Relaxed structures: F-43m CuI(110) on Fd-3m La2Zr2O7(110)

3 cells of CuI(110) on 1 of La2Zr2O7(110), with [1-1-2] along [1-10]; the film is strained by +4.0% and +4.0% in the plane and −3.1% along its normal. The learned potential PET-MAD placed the film on the substrate, for up to three pairs of terminations. DFT then relaxed up to 6 Å on each side of the interface, with the rest of the substrate held and the rest of the film rigid, and the same atoms of each slab alone.

The interface (27 Cu, 27 I, 20 La, 70 O and 20 Zr atoms), relaxed in r2SCAN+rVV10:
164
Lattice="7.6252 0 0 0 10.7837 0 0 0 51.2" pbc="T T F"
O 1.7 8.136 6.77
O 5.925 8.134 6.776
La 3.809 9.623 6.999
Zr 0 9.255 7.096
O 1.493 0.008 7.323
O 6.132 0.007 7.322
O 3.814 0.68 8.644
La 1.927 6.744 8.776
La 5.697 6.744 8.771
O 3.81 8.34 8.81
Zr 1.81 1.202 8.939
Zr 5.815 1.199 8.939
O 0 2.134 8.865
O 3.813 5.228 8.854
O 0 5.549 8.923
O 0.003 8.571 8.929
O 2.254 2.711 10.316
O 5.368 2.712 10.312
O 1.597 10.747 10.462
O 6.027 10.748 10.463
Zr 3.811 4.118 10.622
La 7.624 4.053 10.617
Zr 0 9.361 10.842
La 3.812 9.314 10.852
O 2.242 5.39 11.126
O 5.381 5.387 11.131
O 1.597 8.108 11.104
O 6.028 8.105 11.099
O 3.813 0 12.661
La 1.906 1.348 12.661
La 5.719 1.348 12.661
O 0 2.696 12.661
O 3.813 3.158 12.661
O 0 5.854 12.661
Zr 1.906 6.74 12.661
Zr 5.719 6.74 12.661
O 3.813 7.626 12.661
O 0 10.322 12.661
O 2.233 5.392 14.241
O 5.392 5.392 14.241
O 1.579 8.088 14.241
O 6.046 8.088 14.241
La 0 4.044 14.568
Zr 3.813 4.044 14.568
Zr 0 9.436 14.568
La 3.813 9.436 14.568
O 1.579 0 14.894
O 6.046 0 14.894
O 2.233 2.696 14.894
O 5.392 2.696 14.894
O 3.813 0.462 16.474
Zr 1.906 1.348 16.474
Zr 5.719 1.348 16.474
O 0 2.234 16.474
O 3.813 4.93 16.474
O 0 5.392 16.474
La 1.906 6.74 16.474
La 5.719 6.74 16.474
O 3.813 8.088 16.474
O 0 8.55 16.474
O 1.579 0 18.053
O 6.046 0 18.053
O 2.233 2.696 18.053
O 5.392 2.696 18.053
La 0 4.044 18.38
Zr 3.813 4.044 18.38
Zr 0 9.436 18.38
La 3.813 9.436 18.38
O 2.233 5.392 18.707
O 5.392 5.392 18.707
O 1.579 8.088 18.707
O 6.046 8.088 18.707
O 3.813 0 20.287
La 1.906 1.348 20.287
La 5.719 1.348 20.287
O 0 2.696 20.287
O 3.813 3.158 20.287
O 0 5.854 20.287
Zr 1.906 6.74 20.287
Zr 5.719 6.74 20.287
O 3.813 7.626 20.287
O 0 10.322 20.287
O 2.233 5.39 21.835
O 5.368 5.399 21.831
O 6.031 8.119 21.837
O 1.581 8.099 21.85
La 3.806 9.295 22.094
Zr 0 9.38 22.134
Zr 3.804 4.1 22.312
La 7.624 4.059 22.31
O 1.65 10.749 22.468
O 6.006 10.758 22.541
O 2.235 2.701 22.574
O 5.412 2.724 22.614
Zr 1.842 1.208 24.009
Zr 5.831 1.27 24.032
O 7.585 5.518 24.043
O 7.591 8.54 24.021
O 3.795 5.184 24.083
La 1.901 6.704 24.12
O 0.035 2.147 24.156
La 5.659 6.721 24.17
O 3.763 8.345 24.175
O 3.839 0.913 24.484
O 1.536 10.57 25.406
O 6.13 0.013 25.645
Zr 7.569 9.234 25.868
La 3.945 9.687 25.997
O 5.836 8.191 26.136
O 1.443 7.822 26.22
I 6.437 2.862 27.831
I 3.774 6.2 28.002
Cu 1.241 7.156 27.953
I 1.223 10.146 28.653
Cu 6.66 0.625 28.942
Cu 4.413 3.913 28.995
Cu 6.702 4.037 30.114
Cu 5.171 6.121 30.12
I 0.131 6.431 30.085
I 5.024 9.96 30.176
I 2.501 2.84 30.267
Cu 2.773 0.327 30.591
Cu 4.355 4.027 31.608
Cu 6.451 0.094 32.133
Cu 1.352 7.366 32.23
I 6.493 2.752 32.314
I 3.867 6.499 32.309
I 1.294 9.98 32.416
Cu 2.733 0.197 34.33
I 2.662 2.846 34.331
Cu 0.191 3.792 34.33
I 0.121 6.44 34.331
Cu 5.275 7.386 34.33
I 5.204 10.035 34.331
Cu 6.546 0.197 36.379
I 6.475 2.846 36.38
Cu 4.004 3.792 36.379
I 3.933 6.44 36.38
Cu 1.462 7.386 36.379
I 1.391 10.035 36.38
Cu 2.733 0.197 38.429
I 2.662 2.846 38.43
Cu 0.191 3.792 38.429
I 0.121 6.44 38.43
Cu 5.275 7.386 38.429
I 5.204 10.035 38.43
I 6.406 2.795 40.399
I 3.864 6.39 40.399
I 1.322 9.984 40.399
Cu 6.513 0.174 40.631
Cu 3.971 3.768 40.631
Cu 1.429 7.363 40.631
Cu 2.577 0.064 42.534
I 2.507 2.721 42.491
Cu 0.036 3.659 42.534
I 7.59 6.315 42.491
Cu 5.119 7.253 42.534
I 5.049 9.91 42.491
Cu 6.976 0.523 43.456
Cu 4.434 4.117 43.456
Cu 1.892 7.712 43.456
I 6.334 2.764 44.535
I 3.792 6.359 44.535
I 1.25 9.953 44.535

The strained slab of F-43m CuI(110) alone (27 Cu and 27 I atoms), relaxed in r2SCAN+rVV10:
54
Lattice="7.6252 0 0 0 10.7837 0 0 0 30.24" pbc="T T F"
I 6.441 2.448 6.971
I 3.894 6.041 6.971
I 1.354 9.633 6.975
Cu 7.149 0.206 8.157
Cu 4.609 3.802 8.152
Cu 2.071 7.399 8.164
Cu 2.118 0.288 8.921
Cu 7.213 3.879 8.92
Cu 4.675 7.47 8.919
I 2.346 2.826 8.992
I 7.429 6.421 8.989
I 4.886 10.017 8.991
Cu 6.492 0.072 10.818
Cu 3.956 3.666 10.816
Cu 1.409 7.26 10.82
I 6.369 2.734 11.108
I 3.827 6.329 11.108
I 1.284 9.923 11.109
Cu 2.709 0.144 13.064
I 2.639 2.793 13.065
Cu 0.168 3.739 13.064
I 0.097 6.387 13.065
Cu 5.251 7.333 13.064
I 5.181 9.982 13.065
Cu 6.522 0.144 15.113
I 6.451 2.793 15.114
Cu 3.98 3.739 15.113
I 3.91 6.387 15.114
Cu 1.439 7.333 15.113
I 1.368 9.982 15.114
Cu 2.709 0.144 17.163
I 2.639 2.793 17.164
Cu 0.168 3.739 17.163
I 0.097 6.387 17.164
Cu 5.251 7.333 17.163
I 5.181 9.982 17.164
I 6.382 2.742 19.132
I 3.84 6.336 19.132
I 1.299 9.931 19.132
Cu 6.489 0.121 19.365
Cu 3.948 3.715 19.365
Cu 1.406 7.31 19.365
I 2.483 2.668 21.225
I 7.567 6.262 21.225
I 5.025 9.857 21.225
Cu 2.554 0.011 21.268
Cu 0.012 3.606 21.268
Cu 5.096 7.2 21.268
Cu 6.952 0.47 22.19
Cu 4.41 4.064 22.19
Cu 1.869 7.659 22.19
I 6.31 2.711 23.269
I 3.769 6.305 23.269
I 1.227 9.9 23.269
